Relaxed surfaces of BiLu7Mo4O24 (P2)

Miller indices refer to the conventional cell with roughly a = 7.6 Å, b = 5.3 Å, c = 11.3 Å, beta = 104.7°. A slab's termination, or an adsorbate's site, needn't be the most stable one. Unless it was free, the lattice is the bulk crystal's, which may come from another functional.

A (100) slab (2 Bi, 14 Lu, 8 Mo and 48 O atoms), relaxed in r2SCAN+U with the first 30 atoms held:
72
Lattice="5.2757 0 0 0 11.2672 0 0 0 30.0312" pbc="T T F"
O 2.761 3.899 12.46
O 2.484 9.526 12.482
Lu 4.288 2.337 12.801
Lu 0.982 7.931 12.818
O 2.839 0.681 12.865
O 2.485 6.329 12.925
O 0.051 0.332 13.395
Mo 1.34 4.642 13.416
Mo 3.945 10.223 13.384
O 5.213 5.967 13.481
O 0.752 3.014 14.032
O 4.482 8.562 14.014
O 3.465 2.525 14.943
O 1.889 8.116 14.933
Bi 1.666 0.961 15.016
Lu 3.605 6.595 15.016
O 1.889 5.074 15.098
O 3.465 10.664 15.088
O 4.482 4.628 16.017
O 0.752 10.175 15.999
O 5.213 7.223 16.55
O 0.051 1.59 16.636
Mo 3.945 2.967 16.648
Mo 1.34 8.548 16.616
O 2.485 6.861 17.107
O 2.839 1.241 17.166
Lu 0.982 5.258 17.213
Lu 4.288 10.853 17.23
O 2.484 3.663 17.55
O 2.761 9.291 17.571
O 3.123 0.639 7.558
O 1.887 6.479 7.649
Bi 1.355 9.97 7.955
O 4.863 2.47 8.417
O 0.378 8.278 8.688
Mo 3.909 1.136 9.016
O 5.121 10.887 9.149
Mo 1.324 6.44 9.246
O 5.19 5.254 9.285
O 2.49 10.271 9.677
O 2.343 4.921 9.892
O 2.499 1.747 10.024
Lu 0.895 3.356 9.987
Lu 4.178 8.847 10.141
O 2.657 7.383 10.239
O 5.102 1.564 10.895
O 0.076 7.186 11.006
Lu 3.849 5.648 11.31
Lu 1.349 0.058 11.366
O 0.136 4.11 11.822
O 5.113 9.764 11.808
O 5.144 3.508 18.227
O 0.156 9.029 18.227
Lu 3.913 7.502 18.619
Lu 1.411 1.894 18.754
O 5.142 0.355 19.051
O 0.277 6.052 19.167
O 2.503 0.195 19.958
O 2.849 5.81 20.035
Lu 0.959 9.989 19.957
O 2.958 2.661 20.117
Lu 4.439 4.195 20.101
O 2.635 8.472 20.176
O 0.084 2.292 20.773
Mo 3.921 1.116 20.875
O 0.114 7.937 20.935
Mo 1.426 6.511 20.963
O 4.702 10.545 21.422
O 0.527 5.18 21.64
Lu 3.748 8.729 21.853
O 2.269 7.147 22.419
O 3.388 1.261 22.47

A (013) slab (4 Bi, 28 Lu, 16 Mo and 96 O atoms), relaxed in r2SCAN+U with the first 59 atoms held:
144
Lattice="7.5619 0 0 -2.8644 19.2158 0 0 0 27.2005" pbc="T T F"
O 2.054 8.76 11.527
O 4.439 18.58 11.475
O 3.453 11.051 11.57
O -1.467 15.086 11.637
Mo 3.169 0.992 11.821
Mo 1.693 10.652 11.837
Lu 6.999 1.497 11.921
Lu 0.563 14.268 11.864
Lu 2.349 17.502 11.884
O 4.109 4.969 12.04
Lu -1.432 17.271 12.044
O 4.906 0.546 12.14
Lu 0 7.562 12.113
Lu 1.989 4.085 12.208
Mo 5.869 4.577 12.317
Bi 3.781 7.319 12.281
Lu 5.573 10.578 12.335
Mo 4.393 14.182 12.371
O 0.034 9.756 12.58
O 3.992 16.054 12.617
O 1.63 6.196 12.718
O 2.656 13.724 12.674
O 5.506 12.741 12.785
O 3.352 2.459 12.913
O -0.034 3.563 12.889
O 2.056 0.091 13.019
O 0.705 16.301 12.975
O 5.932 6.509 13.173
O 4.21 9.34 13.604
O 1.88 11.212 13.597
O 0.259 13.924 14.015
O 6.919 1.182 14.115
O 5.508 4.192 14.195
O -1.397 16.872 14.23
O 2.818 18.003 14.158
O 0.643 7.761 14.367
O 2.054 4.414 14.519
O 4.439 14.235 14.467
O 3.453 6.705 14.562
O -1.467 10.741 14.628
Mo 1.693 6.306 14.829
Mo 0.305 15.863 14.813
Lu 0.563 9.922 14.856
Lu 2.349 13.157 14.876
Lu 4.134 16.367 14.913
O 4.109 0.623 15.031
Lu -1.432 12.926 15.035
Lu 0 3.217 15.105
O 2.042 15.416 15.132
Lu -0.875 18.956 15.2
Mo 5.869 0.232 15.309
Bi 3.781 2.973 15.272
Lu 5.573 6.233 15.327
Mo 4.393 9.836 15.363
O 0.034 5.41 15.572
O 3.992 11.709 15.609
O 1.63 1.85 15.71
O 2.656 9.379 15.666
O 5.506 8.396 15.777
O 3.999 18.342 7.529
O 2.237 6.129 7.711
O 5.849 7.305 8.149
O 0.783 16.271 8.098
O -0.602 9.852 8.244
O 3.174 3.417 8.309
O -1.886 12.973 8.316
O 1.83 13.318 8.318
O -0.369 3.586 8.447
O 3.518 15.395 8.462
O 1.454 0.275 8.61
O 4.191 9.316 8.789
Mo 3.092 5.249 8.95
Mo 1.839 15.041 8.886
Lu -0.492 5.651 8.997
Lu 1.327 2.351 9.058
Lu 5.269 2.768 9.088
O 4.954 4.971 9.065
Mo 5.903 8.766 9.136
Lu 0.258 18.254 9.052
Bi 4.134 11.831 9.233
Lu 0.005 12.045 9.2
Mo 4.344 18.546 9.166
Lu 2.086 8.526 9.357
Lu -1.964 14.893 9.361
O 6.813 1.195 9.576
O -1.885 17.148 9.557
O 0.021 14.188 9.733
O 2.603 18.069 9.658
O 0.213 7.648 9.781
O 1.547 10.523 9.789
O 3.599 1.258 9.975
O 1.732 4.624 10.047
O 3.289 6.78 10.031
O 5.85 11.086 10.25
O 4.179 13.705 10.582
O 1.943 15.561 10.659
O 5.628 8.506 11.042
O -0.68 5.514 11.126
O 0.273 18.176 11.101
O 1.482 2.06 11.201
O 5.648 3.107 11.18
O 0.64 12.125 11.399
O 4.677 18.386 15.872
O -0.762 14.951 16.016
O 0.459 17.315 16.028
O 5.926 2.246 16.121
O 0.659 11.977 16.063
O 4.169 4.985 16.545
O 1.945 6.802 16.59
O 0.28 9.536 16.931
O 2.81 13.668 17.03
O 4.261 15.894 17.013
O 2.667 19.107 17.148
O -1.581 12.707 17.276
O 4.452 9.912 17.431
O 6.097 6.371 17.512
O 2.019 0.009 17.572
O 3.506 2.317 17.607
O 0.48 3.35 17.681
Lu 2.196 8.705 17.807
Lu 4.029 12.019 17.802
Lu 0.549 5.708 17.88
Mo 0.325 11.532 17.931
Lu 6.228 8.534 17.967
Lu 4.68 18.121 18.033
Mo 1.712 1.915 18.058
Lu -0.883 14.612 18.132
Lu 5.842 2.263 18.163
Mo 3.13 15.149 18.232
O 1.244 15.464 18.183
Bi 0.674 17.678 18.239
Mo 4.243 5.534 18.284
O 2.018 10.931 18.384
O -0.083 0.99 18.597
O -1.184 16.734 18.603
O 4.062 7.335 18.656
O 2.606 5.098 18.765
O 0.605 7.634 18.773
O -0.842 10.624 18.909
O 0.44 13.032 18.875
O 5.317 4.31 19.074
O 3.267 16.751 19.13
O 4.19 14.036 19.173
O 2.07 2.061 19.697

A (21-1) slab (4 Bi, 28 Lu, 16 Mo and 96 O atoms), relaxed in r2SCAN+U with the first 58 atoms held:
144
Lattice="12.4412 0 0 6.2154 11.3967 0 0 0 27.4003" pbc="T T F"
O 10.989 8.267 11.517
O 14.008 7.519 11.61
O 1.821 2.717 11.678
Lu 9.836 2.703 11.727
O 14.06 10.212 11.812
Lu 9.738 6.37 11.93
Mo 6.597 8.833 11.863
Mo 12.784 8.853 11.922
O 5.286 4.922 12.001
Lu 6.75 0.867 12.093
Lu 3.934 3.144 12.118
Lu 0.581 0.952 12.165
O 8.329 8.261 12.207
Lu 9.653 10.057 12.15
Bi 3.814 6.855 12.336
O 11.918 3.012 12.425
Mo 7.009 4.406 12.373
Mo 13.168 4.379 12.392
Lu 16.122 10.545 12.536
O 11.891 5.696 12.673
O 11.741 10.512 12.67
O 15.001 4.899 12.812
O 8.786 1.185 12.926
O 9.023 4.337 12.955
O 5.994 7.55 13.012
O 6.044 2.727 13.084
O 5.936 10.234 13.05
O 2.63 0.439 13.2
O 12.625 8.295 13.648
O 15.601 8.66 13.752
O 6.939 5.021 14.134
O 9.852 6.707 14.213
O 3.583 2.749 14.252
O 9.871 9.39 14.35
O 13.028 1.227 14.359
O 13.187 4.342 14.418
O 7.011 0.535 14.583
O 4.058 6.381 14.744
O 16.245 11.184 14.676
Lu 12.073 6.368 14.794
Mo 2.619 1.101 14.93
O 10.081 2.479 14.879
Mo 8.806 1.121 14.988
Lu 11.975 10.034 14.996
O 7.523 8.586 15.067
Lu 5.675 2.325 15.216
Lu 8.987 4.531 15.16
Lu 2.818 4.616 15.231
Lu 6.172 6.808 15.184
O 4.351 0.529 15.273
Mo 9.246 8.07 15.439
Bi 6.051 10.52 15.402
O 14.155 6.677 15.491
Mo 15.405 8.043 15.458
Lu 12.143 2.813 15.602
O 7.763 2.78 15.736
O 14.128 9.361 15.739
O 4.797 8.563 15.878
O 3.695 4.857 7.481
O 11.089 1.295 7.584
O 9.146 4.93 8.076
O 5.556 2.042 8.205
O 5.464 6.875 8.25
O 11.691 10.713 8.166
O 8.563 8.697 8.289
O 11.864 3.962 8.379
O 14.868 8.466 8.381
O 3.041 1.037 8.613
O 11.812 6.625 8.569
Lu 13.801 10.295 8.841
O 5.787 10.451 8.809
O 6.374 4.596 8.94
Mo 10.704 5.142 8.935
Mo 4.616 5.241 8.857
Lu 7.642 6.731 8.923
Mo 4.779 0.755 9.125
Lu 7.545 2.702 9.118
Lu 16.918 8.687 9.126
Lu 7.927 10.585 9.081
Mo 10.981 0.709 9.164
Lu 10.581 8.571 9.151
O 15.83 10.834 9.197
Bi 14.074 3.069 9.362
Lu 13.86 6.993 9.481
O 9.629 2.113 9.564
O 12.843 1.341 9.747
O 9.596 6.81 9.825
O 6.996 0.716 9.86
O 3.598 6.529 9.929
O 12.716 8.857 9.911
O 3.814 3.933 9.98
O 9.995 10.417 10.058
O 6.584 8.177 10.177
O 10.456 4.593 10.635
O 13.373 4.935 10.608
O 4.731 1.392 10.897
O 7.612 3.012 11.186
O 7.61 5.687 11.248
O 7.569 10.481 11.196
O 16.939 8.928 11.291
O 10.947 0.69 11.356
O 11.025 4.837 15.927
O 11.296 8.02 16.006
O 8.273 6.393 16.129
O 8.257 11.24 16.076
O 1.987 2.517 16.194
O 4.834 4.114 16.41
O 8.593 0.57 16.75
O 11.475 0.99 16.801
O 9.192 8.666 17.163
O 5.863 6.48 17.292
O 12.138 10.367 17.274
O 5.863 1.589 17.402
O 15.472 8.039 17.441
O 15.024 4.779 17.509
O 6.2 10.16 17.635
O 12.308 3.427 17.692
O 9.234 4.171 17.697
Lu 14.3 9.923 17.844
Lu 7.912 2.467 17.91
O 12.406 6.095 18.025
Mo 4.878 4.749 18.175
Mo 11 4.822 18.206
Lu 7.908 6.275 18.237
Lu 11.327 8.198 18.176
Lu 5.212 8.323 18.201
Bi 1.932 2.862 18.329
Mo 5.012 0.228 18.446
O 3.262 0.833 18.409
Lu 8.201 10.038 18.446
Mo 11.056 0.429 18.471
Lu 14.405 6.616 18.545
O 6.654 4.374 18.61
O 10.026 6.48 18.606
O 16.318 10.24 18.762
O 9.735 1.542 18.934
O 13.338 8.443 18.972
O 4.225 3.459 19.137
O 4.137 6.183 19.132
O 7.238 8.168 19.065
O 10.378 9.98 19.081
O 12.417 0.675 19.514
O 6.007 0.522 19.803
O 11.101 4.279 19.801

A (100) slab (4 Bi, 28 Lu, 16 Mo and 96 O atoms), relaxed in r2SCAN+U:
144
Lattice="10.5515 0 0 0 11.2672 0 0 0 30.0312" pbc="T T F"
O 8.536 0.564 7.634
O 7.49 6.145 7.72
Bi 7.247 9.923 7.716
O 8.887 8.755 7.794
O 3.859 1.318 7.867
O 7.182 3.124 7.94
O 1.433 7.1 7.91
Lu 8.725 4.36 8.032
O 10.091 2.541 8.544
O 5.823 8.084 8.562
Mo 9.242 1.027 9.165
O -0.001 5.118 9.193
Mo 6.649 6.572 9.207
O 5.381 5.275 9.327
O 5.293 10.734 9.344
Mo 3.855 0.688 9.436
Mo 1.419 6.375 9.438
O 10.442 10.946 9.383
Lu 6.355 3.266 9.792
O 2.504 4.883 9.764
Lu 9.479 8.912 9.796
O 7.872 10.338 9.767
O 2.779 10.46 9.779
O 7.885 4.768 9.949
Lu 4.333 8.838 10.037
Lu 1.009 3.256 10.064
O 2.511 1.72 10.249
O 7.878 1.631 10.267
O 8.004 7.315 10.274
O 2.779 7.362 10.285
O 5.071 1.597 10.71
O 0.206 7.204 10.718
O 10.443 1.634 10.991
O 5.438 7.197 11.004
Lu 6.657 11.242 11.327
Lu 1.277 11.254 11.34
Lu 3.978 5.629 11.363
Lu 9.12 5.676 11.447
O 5.483 4.069 11.832
O 0.17 4.19 11.797
O 5.083 9.728 11.837
O 10.327 9.654 11.8
O 2.736 3.874 12.41
O 2.465 9.509 12.458
O 7.719 9.542 12.517
O 8.072 3.923 12.576
O 2.842 0.645 12.789
Lu 4.275 2.321 12.754
Lu 9.546 2.308 12.804
Lu 0.97 7.939 12.797
O 8.07 0.687 12.897
O 2.47 6.313 12.87
Lu 6.232 7.93 12.864
O 7.733 6.337 12.982
O 0.027 0.291 13.393
O 5.317 0.372 13.356
Mo 6.588 4.608 13.446
Mo 1.34 4.652 13.386
Mo 3.902 10.246 13.368
Mo 9.205 10.194 13.409
O 5.18 5.948 13.488
O 10.479 6.011 13.451
O 0.73 3.034 14.017
O 9.739 8.543 14.022
O 4.436 8.574 14.026
O 6.008 2.978 14.057
O 3.458 2.539 14.912
O 1.831 8.124 14.888
Bi 6.909 0.936 14.967
O 8.731 2.473 14.97
Lu 3.584 6.621 15.001
Lu 8.86 6.568 15.031
O 7.154 8.097 14.969
Bi 1.634 0.986 15.064
O 1.878 5.093 15.062
O 7.106 5.066 15.143
O 3.455 10.716 15.062
O 8.733 10.65 15.119
O 4.463 4.647 16.009
O 9.712 4.616 16.005
O 0.732 10.211 15.974
O 6.006 10.156 16.014
O 10.456 7.242 16.543
O 5.303 1.632 16.639
Mo 3.929 2.995 16.622
O 5.203 7.178 16.58
Mo 6.616 8.538 16.646
Mo 1.312 8.582 16.585
O 0.041 1.551 16.675
Mo 9.178 2.944 16.663
O 2.458 6.853 17.049
O 2.794 1.236 17.134
O 8.118 1.278 17.243
Lu 0.957 5.259 17.167
Lu 6.246 5.25 17.234
O 7.746 6.877 17.161
Lu 4.27 10.882 17.227
Lu 9.551 10.869 17.277
O 2.443 3.648 17.514
O 2.797 9.267 17.455
O 7.741 3.681 17.573
O 8.012 9.315 17.622
O 5.051 3.536 18.231
O 10.358 3.461 18.195
O 5.446 9 18.234
O 0.207 9.12 18.199
Lu 3.844 7.513 18.584
Lu 1.381 1.948 18.704
Lu 6.553 1.936 18.692
Lu 9.254 7.561 18.668
O 5.167 0.289 19.041
O 0.162 5.992 19.027
O 10.347 0.326 19.322
O 5.481 5.986 19.313
O 8.055 5.827 19.746
O 7.786 0.202 19.782
O 2.602 0.292 19.764
O 2.728 5.875 19.757
Lu 9.609 4.352 19.994
Lu 6.284 9.934 19.968
O 2.609 8.422 20.082
Lu 4.203 4.278 20.236
Lu 1.08 9.923 20.239
O 8.055 2.729 20.253
O 2.596 2.851 20.264
O 7.78 8.307 20.268
Mo 9.131 1.235 20.596
O 5.167 2.243 20.648
Mo 6.695 6.815 20.594
O 0.017 2.455 20.687
O 0.105 7.915 20.704
Mo 1.373 6.618 20.824
O 5.275 8.071 20.839
Mo 3.966 0.895 20.866
O 0.547 5.106 21.469
O 4.815 10.649 21.487
Lu 3.45 8.83 22
O 6.708 6.09 22.121
O 1.907 10.066 22.092
O 9.135 0.604 22.164
O 3.611 4.434 22.237
Bi 1.971 3.267 22.315
O 2.215 7.044 22.311
O 3.26 1.358 22.397
